Relaxed structures: Fd-3m LaMg2(110) on Fm-3m Cu(110)

1 cell of LaMg2(110) on 6 of Cu(110), with [1-10] along [1-1-1]; the film is strained by −0.2% and −0.2% in the plane and +0.2% along its normal. The learned potential PET-MAD placed the film on the substrate, for up to three pairs of terminations. DFT then relaxed up to 6 Å on each side of the interface, with the rest of the substrate held and the rest of the film rigid, and the same atoms of each slab alone.

The interface (60 Cu, 8 La and 16 Mg atoms), relaxed in r2SCAN+rVV10:
84
Lattice="5.0479 3.5694 0 -5.0479 7.1388 0 0 0 38.4" pbc="T T F"
Cu -1.258 1.783 7.502
Cu 1.266 1.783 7.502
Cu -3.782 5.352 7.502
Cu -1.258 5.352 7.502
Cu 1.266 5.352 7.502
Cu -1.258 8.921 7.502
Cu -2.52 3.568 8.637
Cu 0.004 3.568 8.637
Cu 2.528 3.568 8.637
Cu -5.044 7.137 8.637
Cu -2.52 7.137 8.637
Cu 0.004 7.137 8.637
Cu -1.257 1.785 9.934
Cu 1.267 1.785 9.934
Cu -3.781 5.354 9.934
Cu -1.257 5.354 9.934
Cu 1.267 5.354 9.934
Cu -1.257 8.924 9.934
Cu 0.001 0 11.169
Cu -2.523 3.569 11.169
Cu 0.001 3.569 11.169
Cu 2.525 3.569 11.169
Cu -2.523 7.139 11.169
Cu 0.001 7.139 11.169
Cu -1.262 1.785 12.408
Cu 1.262 1.785 12.408
Cu -3.786 5.354 12.408
Cu -1.262 5.354 12.408
Cu 1.262 5.354 12.408
Cu -1.262 8.924 12.408
Cu -0.004 3.574 13.642
Cu 2.524 3.563 13.642
Cu -2.528 3.577 13.668
Cu -2.53 7.136 13.674
Cu 0.003 7.141 13.674
Cu 0.001 10.699 13.668
Cu 1.254 1.788 14.908
Cu 1.263 5.348 14.908
Cu -1.276 5.362 14.911
Cu 3.783 5.353 14.892
Cu -1.254 8.914 14.911
Cu 1.259 8.923 14.96
Cu -0.037 3.574 16.103
Cu 2.552 3.562 16.103
Cu -5.027 7.148 16.175
Cu 0.001 7.117 16.177
Cu 2.494 7.126 16.175
Cu -2.533 7.158 16.178
Cu 1.291 1.891 17.4
Cu 1.222 5.243 17.4
Cu -1.343 5.349 17.424
Cu 3.78 5.352 17.387
Cu -1.192 8.925 17.425
Cu 1.256 8.921 17.566
Cu 0.115 0.164 18.648
Cu -0.126 3.565 18.569
Cu 2.637 3.57 18.569
Cu 2.396 6.968 18.648
Cu 0.002 6.965 18.667
Cu -2.539 7.307 18.669
Mg 3.779 5.349 20.29
La -1.81 5.31 20.541
La -0.725 8.957 20.542
Mg 1.256 3.559 20.68
Mg 1.277 6.313 21.876
Mg -3.814 7.948 21.876
La -0.621 3.486 23.527
La 3.131 3.633 23.527
Mg -1.268 7.129 23.571
Mg 1.256 8.914 23.568
Mg 1.246 6.24 25.061
Mg -3.783 8.017 25.059
Mg 1.255 3.558 26.636
Mg 3.779 5.34 26.638
La -1.894 5.34 26.671
La -0.646 8.919 26.668
Mg 1.245 0.891 28.175
Mg 1.264 6.222 28.178
La -0.64 3.545 29.679
La 3.139 3.572 29.685
Mg -1.274 7.121 29.732
Mg 1.245 8.911 29.732
Mg 1.162 1.002 31.183
Mg 1.334 6.112 31.185

The strained slab of Fd-3m LaMg2(110) alone (8 La and 16 Mg atoms), relaxed in r2SCAN+rVV10:
24
Lattice="5.0479 3.5694 0 -5.0479 7.1388 0 0 0 24" pbc="T T F"
Mg 1.258 3.54 6.684
Mg 3.783 5.324 6.684
La -1.828 5.229 6.8
La -0.702 8.988 6.803
Mg 1.226 6.264 8.054
Mg -3.754 7.952 8.053
La 3.177 3.506 9.595
La -0.656 3.573 9.597
Mg -1.263 7.108 9.68
Mg 1.261 8.893 9.679
Mg 1.265 6.214 11.179
Mg -3.789 8.004 11.178
Mg 1.264 3.539 12.72
Mg 3.787 5.322 12.721
La -1.886 5.322 12.755
La -0.637 8.9 12.752
Mg 1.272 6.203 14.262
Mg -3.795 8.011 14.259
La -0.631 3.526 15.763
La 3.147 3.553 15.769
Mg -1.266 7.102 15.816
Mg 1.254 8.892 15.816
Mg 1.17 0.983 17.266
Mg 1.342 6.093 17.269

The interface (60 Cu, 8 La and 16 Mg atoms), relaxed in r2SCAN+rVV10:
84
Lattice="5.0479 3.5694 0 -5.0479 7.1388 0 0 0 38.4" pbc="T T F"
Cu -1.258 1.783 7.267
Cu 1.266 1.783 7.267
Cu -3.782 5.352 7.267
Cu -1.258 5.352 7.267
Cu 1.266 5.352 7.267
Cu -1.258 8.921 7.267
Cu -2.52 3.568 8.402
Cu 0.004 3.568 8.402
Cu 2.528 3.568 8.402
Cu -5.044 7.137 8.402
Cu -2.52 7.137 8.402
Cu 0.004 7.137 8.402
Cu -1.257 1.785 9.699
Cu 1.267 1.785 9.699
Cu -3.781 5.354 9.699
Cu -1.257 5.354 9.699
Cu 1.267 5.354 9.699
Cu -1.257 8.924 9.699
Cu 0.001 0 10.934
Cu -2.523 3.569 10.934
Cu 0.001 3.569 10.934
Cu 2.525 3.569 10.934
Cu -2.523 7.139 10.934
Cu 0.001 7.139 10.934
Cu -1.262 1.785 12.173
Cu 1.262 1.785 12.173
Cu -3.786 5.354 12.173
Cu -1.262 5.354 12.173
Cu 1.262 5.354 12.173
Cu -1.262 8.924 12.173
Cu -2.514 3.58 13.43
Cu 0.003 3.561 13.425
Cu 2.521 3.559 13.417
Cu 5.042 3.564 13.445
Cu -2.525 7.137 13.432
Cu 0.006 7.15 13.415
Cu 1.25 1.752 14.708
Cu -3.778 5.361 14.693
Cu -1.245 5.377 14.682
Cu 1.274 5.371 14.651
Cu 3.785 5.351 14.703
Cu -1.267 8.909 14.683
Cu 2.52 3.548 15.868
Cu -2.471 3.611 15.929
Cu 0.023 3.576 15.892
Cu 0.014 7.156 15.907
Cu -2.543 7.127 15.957
Cu -0.023 10.683 15.978
Cu 1.329 5.436 17.09
Cu -1.238 5.426 17.216
Cu -1.271 8.84 17.215
Cu 1.261 8.887 17.219
Cu 1.253 1.742 17.288
Cu -1.222 1.801 17.263
Cu 2.602 3.532 18.259
Cu 0.068 3.686 18.289
Cu -2.421 3.676 18.462
Cu -2.596 7.074 18.513
Cu -0.002 7.151 18.462
Cu 0.024 10.573 18.511
Mg 1.543 5.213 19.647
Mg -1.243 5.572 20.276
La -0.398 2.05 20.499
La -1.823 9.148 20.523
Mg 1.251 7.771 20.677
Mg -3.695 6.637 22.178
Mg 1.284 4.766 22.368
Mg 1.329 2.092 23.744
Mg 3.865 3.895 23.727
La -1.912 3.951 23.668
La -0.527 7.428 23.736
Mg 1.325 4.791 25.32
Mg -3.723 6.575 25.32
Mg -1.186 5.67 26.826
Mg 1.328 7.448 26.823
La -1.82 9.235 26.845
La -0.604 2.156 26.935
Mg -3.678 6.514 28.346
Mg 1.318 4.786 28.464
La -1.801 3.841 29.771
La -0.557 7.448 29.849
Mg 1.366 2.032 29.871
Mg 3.902 3.817 29.869
Mg -3.591 6.379 31.318

The strained slab of Fd-3m LaMg2(110) alone (8 La and 16 Mg atoms), relaxed in r2SCAN+rVV10:
24
Lattice="5.0479 3.5694 0 -5.0479 7.1388 0 0 0 25.6" pbc="T T F"
Mg 1.394 4.68 6.726
La -0.559 2.089 8.169
Mg -1.186 5.648 8.166
Mg 1.34 7.435 8.166
La -1.826 9.23 8.296
Mg -3.724 6.563 9.641
Mg 1.355 4.737 9.735
Mg 1.316 2.085 11.244
La -1.823 3.878 11.18
Mg 3.869 3.889 11.244
La -0.569 7.458 11.212
Mg 1.326 4.781 12.8
Mg -3.721 6.566 12.8
Mg -1.184 5.66 14.306
Mg 1.33 7.439 14.303
La -1.818 9.226 14.325
La -0.602 2.147 14.415
Mg -3.676 6.504 15.826
Mg 1.32 4.777 15.944
La -1.799 3.832 17.252
Mg 3.903 3.808 17.349
La -0.556 7.439 17.329
Mg 1.368 2.022 17.351
Mg -3.589 6.37 18.798

The interface (60 Cu, 8 La and 16 Mg atoms), relaxed in r2SCAN+rVV10:
84
Lattice="5.0479 3.5694 0 -5.0479 7.1388 0 0 0 35.84" pbc="T T F"
Cu -1.258 1.783 6.597
Cu 1.266 1.783 6.597
Cu -3.782 5.352 6.597
Cu -1.258 5.352 6.597
Cu 1.266 5.352 6.597
Cu -1.258 8.921 6.597
Cu -2.52 3.568 7.732
Cu 0.004 3.568 7.732
Cu 2.528 3.568 7.732
Cu -5.044 7.137 7.732
Cu -2.52 7.137 7.732
Cu 0.004 7.137 7.732
Cu -1.257 1.785 9.029
Cu 1.267 1.785 9.029
Cu -3.781 5.354 9.029
Cu -1.257 5.354 9.029
Cu 1.267 5.354 9.029
Cu -1.257 8.924 9.029
Cu 0.001 0 10.264
Cu -2.523 3.569 10.264
Cu 0.001 3.569 10.264
Cu 2.525 3.569 10.264
Cu -2.523 7.139 10.264
Cu 0.001 7.139 10.264
Cu -1.262 1.785 11.503
Cu 1.262 1.785 11.503
Cu -3.786 5.354 11.503
Cu -1.262 5.354 11.503
Cu 1.262 5.354 11.503
Cu -1.262 8.924 11.503
Cu 0.003 3.569 12.746
Cu 2.516 3.566 12.749
Cu -2.524 3.579 12.753
Cu -2.529 7.134 12.771
Cu -0.004 7.147 12.763
Cu -0.004 10.7 12.758
Cu 1.259 1.767 14.029
Cu -1.262 5.363 14.01
Cu 1.254 5.373 14.005
Cu 3.783 5.353 13.998
Cu -1.279 8.918 14.012
Cu 1.255 8.921 14.044
Cu 0.006 3.563 15.213
Cu 2.511 3.587 15.223
Cu 2.519 7.142 15.245
Cu -2.544 7.109 15.308
Cu -0.022 7.166 15.287
Cu -0.004 10.696 15.256
Cu -1.232 1.801 16.5
Cu -1.286 5.354 16.502
Cu 1.17 5.417 16.505
Cu -1.281 8.909 16.496
Cu 1.323 1.749 16.582
Cu 1.248 8.883 16.639
Cu 0.067 3.498 17.649
Cu 5.038 3.574 17.711
Cu 2.466 3.78 17.653
Cu 2.483 7.028 17.723
Cu -2.566 7.066 17.936
Cu -0.054 7.166 17.938
Mg -1.601 9.266 19.041
Mg -1.174 4.985 19.07
Mg 1.142 8.922 19.785
La 0.345 1.752 20.01
La 1.862 5.372 20.093
Mg -1.388 7.137 20.681
Mg 3.649 2.694 21.916
Mg -1.412 4.434 21.929
Mg 1.118 3.558 23.406
Mg 3.643 5.344 23.391
La -3.317 7.054 23.443
La 0.505 7.212 23.458
Mg 3.642 2.67 24.998
Mg -1.406 4.455 24.998
Mg -1.409 7.133 26.466
Mg 1.116 8.916 26.468
La 0.528 1.714 26.584
La 1.696 5.415 26.589
Mg 3.684 2.611 28.104
Mg -1.45 4.512 28.102
La 0.529 7.064 29.333
La -3.349 7.196 29.337
Mg 1.115 3.557 29.436
Mg 3.631 5.349 29.434

The strained slab of Fd-3m LaMg2(110) alone (8 La and 16 Mg atoms), relaxed in r2SCAN+rVV10:
24
Lattice="5.0479 3.5694 0 -5.0479 7.1388 0 0 0 24" pbc="T T F"
Mg 3.528 2.8 6.69
Mg -1.34 4.333 6.688
Mg -1.428 7.136 8.127
Mg 1.096 8.921 8.127
La 0.46 1.787 8.261
La 1.73 5.346 8.263
Mg 3.62 2.676 9.724
Mg -1.426 4.458 9.723
La -3.295 7.103 11.213
La 0.447 7.169 11.209
Mg 1.1 3.567 11.292
Mg 3.623 5.351 11.292
Mg 3.628 2.674 12.816
Mg -1.42 4.459 12.816
Mg -1.422 7.137 14.284
Mg 1.102 8.92 14.287
La 0.514 1.718 14.403
La 1.682 5.418 14.408
Mg 3.67 2.615 15.923
Mg -1.464 4.516 15.921
La 0.515 7.067 17.152
La -3.363 7.2 17.155
Mg 1.101 3.56 17.254
Mg 3.617 5.353 17.252
